Relaxed structures from a DFT study of Ga on Mo's site at the 1/2⟨111⟩ edge dislocation in Mo (Im-3m)

They can include metastable forms and reference structures, such as a clean host or a free molecule. Learned potentials proposed many of the starting structures, and made any amorphous part.

The defect in the dipole's cell (GaMo608), relaxed in PBEsol with the first 428 atoms held:
609
Lattice="39.4671 0 0 0.48 30.9928 -2.5555 0 0 7.6665" pbc="T T T"
Mo 0.737 15.525 -1.279
Mo 19.166 15.548 -1.276
Mo 3.352 15.666 -1.283
Mo 16.553 15.688 -1.271
Mo 5.978 15.79 -1.285
Mo 13.926 15.808 -1.269
Mo 8.623 15.868 -1.281
Mo 11.278 15.875 -1.274
Mo 3.249 20.169 -1.292
Mo 16.651 20.191 -1.264
Mo 5.921 20.255 -1.288
Mo 8.605 20.305 -1.281
Mo 11.294 20.31 -1.274
Mo 13.979 20.27 -1.267
Mo 3.116 24.606 -1.279
Mo 16.776 24.633 -1.279
Mo 5.853 24.684 -1.278
Mo 8.585 24.732 -1.278
Mo 11.314 24.739 -1.277
Mo 14.043 24.704 -1.277
Mo 39.632 28.833 -1.274
Mo 19.711 28.874 -1.284
Mo 2.982 28.958 -1.275
Mo 16.897 29.002 -1.282
Mo 5.782 29.067 -1.276
Mo 8.563 29.141 -1.276
Mo 14.105 29.103 -1.283
Mo 11.332 29.156 -1.281
Mo 7.921 9.15 -0.061
Mo 0.536 0.027 -0.001
Mo 17.433 0.123 -0.001
Mo 3.369 0.162 -0.002
Mo 6.193 0.287 -0.003
Mo 14.602 0.259 -0.001
Mo 8.998 0.365 -0.001
Mo 11.792 0.355 -0.001
Mo 26 4.092 0.002
Mo 28.751 4.053 -0.001
Mo 31.499 4.063 -0.003
Mo 34.255 4.121 -0.004
Mo 23.237 4.174 0.003
Mo 37.024 4.211 -0.005
Mo 0.342 4.321 -0.009
Mo 20.457 4.281 0.006
Mo 3.151 4.448 -0.015
Mo 17.654 4.41 0.012
Mo 6.005 4.602 -0.018
Mo 14.806 4.567 0.015
Mo 11.882 4.737 0
Mo 8.942 4.756 -0.001
Mo 26.061 8.509 -0.007
Mo 28.769 8.474 -0.003
Mo 31.477 8.481 0.001
Mo 34.185 8.527 0.005
Mo 23.36 8.578 -0.009
Mo 36.887 8.604 0.007
Mo 20.668 8.673 -0.008
Mo 39.581 8.703 0.005
Mo 2.783 8.817 0
Mo 17.996 8.785 -0.003
Mo 15.368 8.926 0.015
Mo 5.402 8.957 -0.021
Mo 10.372 9.237 0.008
Mo 36.768 13.08 0.011
Mo 20.845 13.179 -0.012
Mo 39.395 13.207 0.009
Mo 2.541 13.349 0.006
Mo 18.233 13.32 -0.008
Mo 5.145 13.5 0.004
Mo 15.631 13.474 -0.004
Mo 7.76 13.626 0.002
Mo 13.021 13.609 -0.001
Mo 10.391 13.67 0
Mo 2.426 17.883 -0.013
Mo 18.353 17.864 0.012
Mo 5.066 17.995 -0.012
Mo 15.719 17.981 0.014
Mo 7.724 18.072 -0.007
Mo 10.396 18.096 0.002
Mo 13.065 18.064 0.01
Mo 2.286 22.367 -0.008
Mo 15.813 22.448 0.007
Mo 18.508 22.36 0.006
Mo 4.986 22.452 -0.007
Mo 7.693 22.509 -0.004
Mo 10.401 22.529 0.001
Mo 13.109 22.507 0.004
Mo 2.124 26.756 0.004
Mo 18.688 26.756 -0.007
Mo 4.898 26.854 0.002
Mo 7.657 26.924 0.001
Mo 10.407 26.95 0
Mo 13.156 26.926 -0.003
Mo 15.914 26.857 -0.004
Mo 35.763 30.797 -0.001
Mo 21.696 30.924 -0.001
Mo 38.594 30.931 -0.001
Mo 12.836 9.119 0.058
Mo 4.847 6.682 1.25
Mo 7.726 6.818 1.226
Mo 30.587 1.847 1.276
Mo 25.041 1.926 1.281
Mo 27.819 1.855 1.279
Mo 33.362 1.905 1.274
Mo 22.242 2.038 1.281
Mo 36.157 2.006 1.274
Mo 38.969 2.127 1.272
Mo 19.421 2.17 1.283
Mo 2.33 2.26 1.269
Mo 16.58 2.319 1.285
Mo 5.179 2.408 1.269
Mo 8.033 2.543 1.271
Mo 13.721 2.477 1.281
Mo 10.875 2.571 1.279
Mo 25.12 6.316 1.276
Mo 27.85 6.268 1.276
Mo 30.578 6.262 1.276
Mo 33.309 6.298 1.277
Mo 22.385 6.396 1.278
Mo 36.044 6.367 1.277
Mo 19.643 6.496 1.283
Mo 38.785 6.46 1.275
Mo 2.066 6.567 1.267
Mo 16.886 6.612 1.296
Mo 14.068 6.742 1.31
Mo 11.056 6.852 1.3
Mo 27.882 10.699 1.27
Mo 30.571 10.69 1.277
Mo 33.258 10.725 1.284
Mo 22.534 10.842 1.262
Mo 25.2 10.752 1.264
Mo 35.934 10.801 1.29
Mo 38.594 10.906 1.29
Mo 1.764 11.03 1.288
Mo 19.887 10.957 1.265
Mo 17.268 11.093 1.27
Mo 4.369 11.178 1.281
Mo 14.681 11.264 1.281
Mo 6.945 11.353 1.271
Mo 12.107 11.42 1.286
Mo 9.524 11.462 1.274
Mo 20.036 15.499 1.276
Mo 1.608 15.573 1.275
Mo 17.425 15.642 1.284
Mo 4.225 15.71 1.271
Mo 6.857 15.822 1.271
Mo 14.804 15.772 1.287
Mo 9.509 15.879 1.276
Mo 12.163 15.86 1.284
Mo 1.477 20.097 1.264
Mo 4.138 20.201 1.263
Mo 14.872 20.248 1.29
Mo 17.538 20.157 1.291
Mo 6.814 20.276 1.27
Mo 9.502 20.311 1.276
Mo 12.19 20.302 1.284
Mo 1.288 24.542 1.279
Mo 4.029 24.635 1.277
Mo 17.689 24.604 1.276
Mo 6.765 24.704 1.276
Mo 9.495 24.739 1.278
Mo 12.223 24.732 1.278
Mo 14.953 24.684 1.278
Mo 20.653 28.828 1.27
Mo 1.106 28.876 1.282
Mo 3.917 28.997 1.28
Mo 17.833 28.961 1.272
Mo 6.712 29.097 1.28
Mo 12.255 29.145 1.275
Mo 15.033 29.074 1.272
Mo 9.486 29.154 1.278
Mo 37.95 4.246 2.55
Mo 1.275 4.361 2.545
Mo 4.096 4.495 2.539
Mo 6.971 4.659 2.537
Mo 26.964 8.493 2.55
Mo 21.564 8.639 2.547
Mo 24.26 8.552 2.547
Mo 6.254 9.014 2.521
Mo 8.748 9.203 2.507
Mo 21.718 13.135 2.542
Mo 19.102 13.271 2.546
Mo 0.676 17.796 2.544
Mo 3.303 17.923 2.542
Mo 5.95 18.025 2.544
Mo 3.185 22.398 2.547
Mo 5.887 22.475 2.549
Mo 19.617 26.718 2.547
Mo 1.48 0.072 2.554
Mo 18.378 0.075 2.554
Mo 4.312 0.206 2.554
Mo 15.544 0.216 2.554
Mo 7.13 0.321 2.553
Mo 12.727 0.331 2.556
Mo 9.93 0.373 2.554
Mo 24.16 4.143 2.558
Mo 26.917 4.074 2.557
Mo 29.666 4.051 2.554
Mo 32.417 4.078 2.552
Mo 35.176 4.148 2.552
Mo 21.386 4.243 2.561
Mo 18.592 4.365 2.566
Mo 15.761 4.51 2.57
Mo 12.871 4.684 2.567
Mo 9.923 4.78 2.555
Mo 29.671 8.472 2.554
Mo 32.38 8.492 2.558
Mo 35.087 8.55 2.561
Mo 37.787 8.635 2.562
Mo 1.008 8.739 2.56
Mo 18.882 8.746 2.551
Mo 3.665 8.86 2.552
Mo 16.235 8.876 2.562
Mo 13.665 9.045 2.599
Mo 11.18 9.222 2.593
Mo 37.646 13.12 2.566
Mo 0.801 13.253 2.564
Mo 3.409 13.399 2.561
Mo 16.498 13.422 2.551
Mo 6.015 13.547 2.559
Mo 13.892 13.569 2.553
Mo 8.635 13.652 2.557
Mo 11.269 13.661 2.556
Mo 19.227 17.82 2.566
Mo 16.6 17.945 2.569
Mo 13.952 18.041 2.567
Mo 8.614 18.086 2.55
Mo 11.287 18.092 2.56
Mo 16.712 22.421 2.562
Mo 8.596 22.52 2.553
Mo 11.304 22.526 2.557
Mo 14.012 22.491 2.56
Mo 39.732 26.682 2.562
Mo 3.05 26.791 2.558
Mo 16.837 26.826 2.55
Mo 5.819 26.882 2.557
Mo 8.574 26.938 2.556
Mo 11.323 26.948 2.554
Mo 14.074 26.907 2.552
Mo 36.706 30.841 2.555
Mo 22.642 30.876 2.555
Mo 39.539 30.976 2.555
Mo 28.742 1.844 3.833
Mo 25.969 1.896 3.836
Mo 31.511 1.86 3.83
Mo 34.292 1.935 3.829
Mo 23.177 1.997 3.836
Mo 37.092 2.045 3.829
Mo 20.364 2.124 3.837
Mo 0.443 2.17 3.827
Mo 3.277 2.308 3.824
Mo 17.53 2.267 3.84
Mo 14.674 2.425 3.839
Mo 6.132 2.458 3.825
Mo 8.98 2.568 3.826
Mo 11.822 2.555 3.837
Mo 26.031 6.296 3.831
Mo 28.759 6.262 3.831
Mo 31.488 6.269 3.831
Mo 34.22 6.318 3.832
Mo 23.297 6.366 3.832
Mo 36.957 6.397 3.832
Mo 0.233 6.494 3.828
Mo 20.558 6.461 3.835
Mo 2.987 6.605 3.816
Mo 17.809 6.572 3.845
Mo 5.788 6.724 3.801
Mo 8.73 6.847 3.791
Mo 26.093 10.73 3.821
Mo 28.778 10.691 3.827
Mo 31.467 10.697 3.834
Mo 34.152 10.747 3.842
Mo 23.421 10.809 3.817
Mo 36.823 10.834 3.845
Mo 20.767 10.916 3.819
Mo 39.476 10.945 3.845
Mo 18.138 11.045 3.824
Mo 2.636 11.076 3.842
Mo 5.231 11.236 3.833
Mo 15.54 11.203 3.832
Mo 7.805 11.399 3.826
Mo 12.967 11.376 3.841
Mo 10.387 11.468 3.835
Mo 39.334 15.478 3.833
Mo 2.48 15.62 3.828
Mo 18.296 15.595 3.837
Mo 15.679 15.732 3.841
Mo 5.101 15.752 3.825
Mo 7.739 15.848 3.828
Mo 13.045 15.837 3.841
Mo 10.394 15.881 3.835
Mo 2.362 20.134 3.819
Mo 18.423 20.121 3.846
Mo 5.028 20.23 3.821
Mo 15.762 20.221 3.846
Mo 7.709 20.293 3.827
Mo 10.398 20.313 3.834
Mo 13.085 20.288 3.841
Mo 2.202 24.575 3.833
Mo 18.602 24.572 3.83
Mo 4.942 24.661 3.832
Mo 7.675 24.72 3.832
Mo 10.405 24.741 3.833
Mo 13.133 24.72 3.833
Mo 15.864 24.66 3.832
Mo 38.689 28.789 3.839
Mo 2.045 28.918 3.836
Mo 18.771 28.919 3.827
Mo 4.851 29.034 3.835
Mo 15.964 29.04 3.828
Mo 7.638 29.122 3.835
Mo 13.179 29.128 3.829
Mo 10.409 29.159 3.832
Mo 15.018 6.695 3.86
Mo 12.106 6.833 3.881
Mo 19.324 0.027 5.11
Mo 2.425 0.117 5.11
Mo 5.254 0.248 5.109
Mo 16.488 0.17 5.109
Mo 8.065 0.348 5.109
Mo 13.663 0.298 5.111
Mo 10.86 0.369 5.109
Mo 25.081 4.116 5.113
Mo 27.834 4.061 5.111
Mo 30.582 4.054 5.108
Mo 33.335 4.097 5.107
Mo 22.313 4.207 5.115
Mo 36.099 4.179 5.106
Mo 19.526 4.322 5.119
Mo 38.878 4.283 5.103
Mo 2.211 4.403 5.099
Mo 5.047 4.546 5.093
Mo 16.71 4.458 5.126
Mo 13.843 4.626 5.127
Mo 7.948 4.712 5.099
Mo 10.895 4.772 5.108
Mo 25.16 8.528 5.103
Mo 27.866 8.482 5.106
Mo 30.574 8.474 5.11
Mo 33.283 8.508 5.114
Mo 22.462 8.607 5.102
Mo 35.988 8.576 5.117
Mo 19.774 8.708 5.104
Mo 38.685 8.668 5.117
Mo 1.898 8.776 5.114
Mo 17.114 8.829 5.112
Mo 4.54 8.907 5.101
Mo 14.512 8.981 5.139
Mo 7.095 9.082 5.061
Mo 9.574 9.234 5.087
Mo 22.594 13.093 5.096
Mo 19.972 13.224 5.099
Mo 38.521 13.163 5.121
Mo 1.672 13.3 5.119
Mo 4.277 13.45 5.115
Mo 17.365 13.37 5.104
Mo 14.762 13.523 5.107
Mo 6.886 13.59 5.114
Mo 12.146 13.64 5.111
Mo 9.513 13.667 5.112
Mo 1.55 17.84 5.099
Mo 17.478 17.906 5.124
Mo 4.184 17.96 5.098
Mo 14.837 18.013 5.123
Mo 6.836 18.051 5.101
Mo 9.504 18.094 5.109
Mo 12.177 18.081 5.118
Mo 1.388 22.334 5.103
Mo 4.085 22.426 5.103
Mo 17.611 22.392 5.118
Mo 6.79 22.494 5.105
Mo 9.499 22.527 5.11
Mo 12.207 22.519 5.113
Mo 14.913 22.471 5.117
Mo 1.196 26.72 5.116
Mo 3.974 26.824 5.113
Mo 17.761 26.792 5.105
Mo 6.739 26.905 5.112
Mo 9.491 26.947 5.111
Mo 12.239 26.94 5.108
Mo 14.993 26.884 5.107
Mo 23.587 30.829 5.11
Mo 37.65 30.886 5.111
Mo 20.75 30.972 5.11
Mo 12.011 9.179 5.168
Mo 6.746 6.771 6.35
Mo 29.665 1.842 6.388
Mo 26.895 1.872 6.391
Mo 32.435 1.88 6.385
Mo 24.11 1.959 6.391
Mo 35.223 1.969 6.385
Mo 21.304 2.08 6.392
Mo 38.03 2.085 6.383
Mo 1.385 2.214 6.382
Mo 18.477 2.218 6.394
Mo 4.227 2.357 6.38
Mo 15.628 2.372 6.396
Mo 7.084 2.505 6.384
Mo 12.77 2.521 6.391
Mo 9.927 2.575 6.386
Mo 24.209 6.34 6.387
Mo 26.94 6.28 6.386
Mo 29.668 6.26 6.387
Mo 32.398 6.281 6.387
Mo 35.132 6.341 6.387
Mo 21.472 6.427 6.389
Mo 37.871 6.428 6.387
Mo 1.149 6.53 6.381
Mo 18.727 6.533 6.397
Mo 3.913 6.644 6.367
Mo 15.956 6.653 6.412
Mo 13.098 6.794 6.433
Mo 9.837 6.851 6.375
Mo 26.987 10.712 6.378
Mo 29.674 10.688 6.385
Mo 32.363 10.709 6.392
Mo 24.31 10.779 6.374
Mo 35.044 10.772 6.399
Mo 21.649 10.878 6.373
Mo 37.71 10.868 6.401
Mo 0.888 10.987 6.401
Mo 19.011 11 6.377
Mo 3.505 11.125 6.396
Mo 16.403 11.146 6.383
Mo 6.089 11.297 6.385
Mo 13.826 11.325 6.396
Mo 8.665 11.438 6.381
Mo 11.248 11.452 6.396
Mo 29.683 19.53 -1.28
Mo 27.102 19.626 -1.292
Mo 32.264 19.612 -1.268
Mo 24.532 19.796 -1.281
Mo 34.835 19.771 -1.277
Mo 37.432 19.929 -1.287
Mo 21.935 19.954 -1.272
Mo 0.595 20.058 -1.291
Mo 19.305 20.083 -1.266
Mo 27.989 24.158 -1.32
Mo 25.064 24.305 -1.31
Mo 22.267 24.427 -1.295
Mo 37.086 24.398 -1.261
Mo 19.516 24.538 -1.283
Mo 39.84 24.508 -1.275
Mo 28.26 28.44 -1.283
Mo 31.091 28.431 -1.274
Mo 33.941 28.544 -1.274
Mo 25.407 28.569 -1.284
Mo 22.548 28.73 -1.286
Mo 36.797 28.695 -1.271
Mo 31.343 24.148 -1.237
Mo 34.284 24.282 -1.246
Mo 26.402 21.947 -0.067
Mo 28.787 12.908 -0.005
Mo 31.458 12.918 0.002
Mo 26.121 12.96 -0.014
Mo 34.123 12.975 0.01
Mo 23.472 13.055 -0.015
Mo 28.8 17.339 -0.005
Mo 26.187 17.441 -0.001
Mo 31.435 17.355 -0.002
Mo 34.053 17.462 -0.004
Mo 23.575 17.575 0.001
Mo 36.66 17.607 -0.006
Mo 20.971 17.728 0.007
Mo 39.27 17.75 -0.011
Mo 28.872 21.773 -0.044
Mo 33.801 21.996 0.038
Mo 23.837 22.124 -0.011
Mo 36.401 22.145 0.007
Mo 21.19 22.254 0
Mo 39.065 22.263 -0.007
Mo 30.162 26.207 0.005
Mo 27.23 26.3 -0.01
Mo 33.105 26.35 0.012
Mo 24.318 26.487 -0.017
Mo 35.979 26.509 0.015
Mo 21.484 26.634 -0.013
Mo 38.8 26.642 0.008
Mo 30.145 30.625 -0.001
Mo 27.351 30.666 -0.002
Mo 32.943 30.681 0.001
Mo 24.533 30.781 -0.001
Mo 31.296 21.803 0.096
Mo 26.017 24.257 1.233
Mo 27.909 15.142 1.269
Mo 30.564 15.126 1.277
Mo 25.267 15.228 1.267
Mo 33.212 15.186 1.283
Mo 35.845 15.294 1.282
Mo 22.647 15.357 1.271
Mo 38.462 15.431 1.279
Mo 30.555 19.528 1.278
Mo 27.979 19.599 1.278
Mo 25.389 19.733 1.268
Mo 33.124 19.658 1.287
Mo 35.698 19.83 1.275
Mo 22.804 19.906 1.282
Mo 20.182 20.041 1.288
Mo 38.307 19.973 1.266
Mo 29.063 24.088 1.278
Mo 32.374 24.191 1.319
Mo 35.231 24.32 1.306
Mo 23.192 24.387 1.257
Mo 38.009 24.437 1.287
Mo 20.43 24.504 1.269
Mo 29.203 28.419 1.274
Mo 26.359 28.518 1.272
Mo 32.039 28.455 1.283
Mo 34.895 28.596 1.284
Mo 23.498 28.678 1.27
Mo 37.745 28.743 1.284
Mo 27.007 12.937 2.545
Mo 24.353 13.021 2.54
Mo 37.529 17.656 2.548
Ga 29.686 21.737 2.546
Mo 27.206 21.896 2.472
Mo 24.697 22.069 2.532
Mo 0.488 22.298 2.55
Mo 25.278 26.429 2.537
Mo 22.423 26.588 2.541
Mo 29.677 12.907 2.552
Mo 32.348 12.932 2.561
Mo 35.005 13.01 2.566
Mo 29.68 17.326 2.553
Mo 27.049 17.388 2.55
Mo 32.313 17.377 2.556
Mo 24.442 17.528 2.555
Mo 34.923 17.509 2.552
Mo 21.839 17.678 2.561
Mo 32.165 21.878 2.638
Mo 34.67 22.045 2.579
Mo 22.071 22.215 2.555
Mo 37.292 22.188 2.554
Mo 19.408 22.326 2.56
Mo 28.202 26.245 2.551
Mo 31.138 26.233 2.557
Mo 34.067 26.403 2.574
Mo 36.924 26.556 2.569
Mo 28.284 30.642 2.554
Mo 31.074 30.633 2.556
Mo 25.475 30.737 2.555
Mo 33.88 30.714 2.556
Mo 28.794 15.128 3.828
Mo 31.449 15.137 3.836
Mo 26.148 15.196 3.823
Mo 34.094 15.215 3.839
Mo 23.519 15.31 3.825
Mo 36.718 15.339 3.837
Mo 20.906 15.451 3.83
Mo 28.812 19.533 3.829
Mo 31.387 19.587 3.83
Mo 26.242 19.677 3.82
Mo 33.977 19.712 3.839
Mo 23.669 19.855 3.833
Mo 36.563 19.881 3.826
Mo 21.06 19.998 3.842
Mo 39.185 20.016 3.821
Mo 30.252 24.088 3.826
Mo 26.969 24.207 3.793
Mo 24.118 24.345 3.805
Mo 21.346 24.467 3.823
Mo 38.925 24.474 3.84
Mo 30.147 28.416 3.835
Mo 27.311 28.47 3.827
Mo 32.989 28.497 3.838
Mo 24.451 28.625 3.826
Mo 35.848 28.646 3.84
Mo 21.6 28.78 3.826
Mo 33.325 24.236 3.879
Mo 36.16 24.36 3.853
Mo 28.075 21.816 5.011
Mo 27.896 12.922 5.102
Mo 30.567 12.906 5.11
Mo 25.234 12.984 5.096
Mo 33.235 12.953 5.119
Mo 35.888 13.043 5.122
Mo 30.561 17.336 5.11
Mo 27.926 17.363 5.107
Mo 33.176 17.427 5.107
Mo 25.311 17.479 5.11
Mo 22.707 17.628 5.114
Mo 35.791 17.555 5.106
Mo 38.398 17.704 5.102
Mo 20.1 17.774 5.12
Mo 30.501 21.771 5.139
Mo 25.567 22.018 5.074
Mo 35.528 22.099 5.121
Mo 22.962 22.172 5.103
Mo 38.172 22.227 5.109
Mo 20.297 22.29 5.117
Mo 29.181 26.211 5.104
Mo 32.111 26.282 5.119
Mo 26.239 26.372 5.097
Mo 23.368 26.54 5.094
Mo 35.028 26.457 5.126
Mo 37.864 26.6 5.122
Mo 20.549 26.677 5.101
Mo 29.213 30.628 5.111
Mo 26.413 30.699 5.109
Mo 32.006 30.652 5.111
Mo 34.82 30.754 5.111
Mo 32.969 21.923 5.18
Mo 29.679 15.127 6.386
Mo 27.024 15.159 6.381
Mo 32.334 15.151 6.391
Mo 24.393 15.269 6.379
Mo 34.969 15.254 6.394
Mo 21.776 15.403 6.383
Mo 37.591 15.384 6.391
